Relaxed surfaces of IrSi2 (Fm-3m)

Miller indices refer to the conventional cell with roughly a = 5.7 Å. A slab's termination, or an adsorbate's site, needn't be the most stable one. Unless it was free, the lattice is the bulk crystal's, which may come from another functional.

A (111) slab (3 Ir and 6 Si atoms), relaxed in RPBE:
9
Lattice="4.0617 0 0 -2.0308 3.5175 0 0 0 22.6108" pbc="T T F"
Si 2.031 1.172 7.257
Ir 0 0 7.945
Si 0 2.345 8.827
Si 0 0 10.388
Ir 0 2.345 11.305
Si 2.031 1.172 12.223
Si 0 2.345 13.784
Ir 2.031 1.172 14.666
Si 0 0 15.354

A (111) slab with H added as an adsorbate (1 H, 9 Ir and 18 Si atoms), relaxed in RPBE with the first 15 atoms held:
28
Lattice="0 7.035 0 -6.0925 3.5175 0 0 0 22.6108" pbc="T T F"
Si -2.031 1.172 6.007
Si -4.062 4.69 6.007
Si 0 4.69 6.007
Ir 0 0 6.695
Ir -2.031 3.517 6.695
Ir -4.062 7.035 6.695
Si -4.062 2.345 7.577
Si 0 2.345 7.577
Si -2.031 5.862 7.577
Si 0 0 9.138
Si -2.031 3.517 9.138
Si -4.062 7.035 9.138
Ir -4.062 2.345 10.055
Ir 0 2.345 10.055
Ir -2.031 5.862 10.055
Si -2.029 1.171 10.936
Si -4.06 4.689 10.936
Si -0.002 4.691 10.947
Si -0.002 2.358 12.52
Si -1.975 5.83 12.51
Si -4.074 9.375 12.52
Ir -4.059 4.692 13.406
Ir -2.031 8.204 13.406
Ir 0 4.69 13.521
Si -0.002 0.037 14.056
Si -2.064 3.501 14.056
Si -3.992 6.995 14.088
H -5.334 7.77 15.013

A (111) slab with H added as an adsorbate (1 H, 9 Ir and 18 Si atoms), relaxed in RPBE with the first 15 atoms held:
28
Lattice="0 7.035 0 -6.0925 3.5175 0 0 0 22.6108" pbc="T T F"
Si -2.031 1.172 6.007
Si -4.062 4.69 6.007
Si 0 4.69 6.007
Ir 0 0 6.695
Ir -2.031 3.517 6.695
Ir -4.062 7.035 6.695
Si -4.062 2.345 7.577
Si 0 2.345 7.577
Si -2.031 5.862 7.577
Si 0 0 9.138
Si -2.031 3.517 9.138
Si -4.062 7.035 9.138
Ir -4.062 2.345 10.055
Ir 0 2.345 10.055
Ir -2.031 5.862 10.055
Si -2.031 1.174 10.876
Si -4.06 4.689 10.876
Si -0.002 4.689 10.876
Si -4.057 2.348 12.525
Si -0.018 2.347 12.524
Si -2.038 5.846 12.524
Ir -2.037 1.179 13.325
Ir -4.059 4.682 13.325
Ir -0.018 4.68 13.325
Si -4.07 7.032 13.947
Si -0.007 7.029 13.947
Si -2.037 3.514 14.119
H -2.037 3.514 15.63
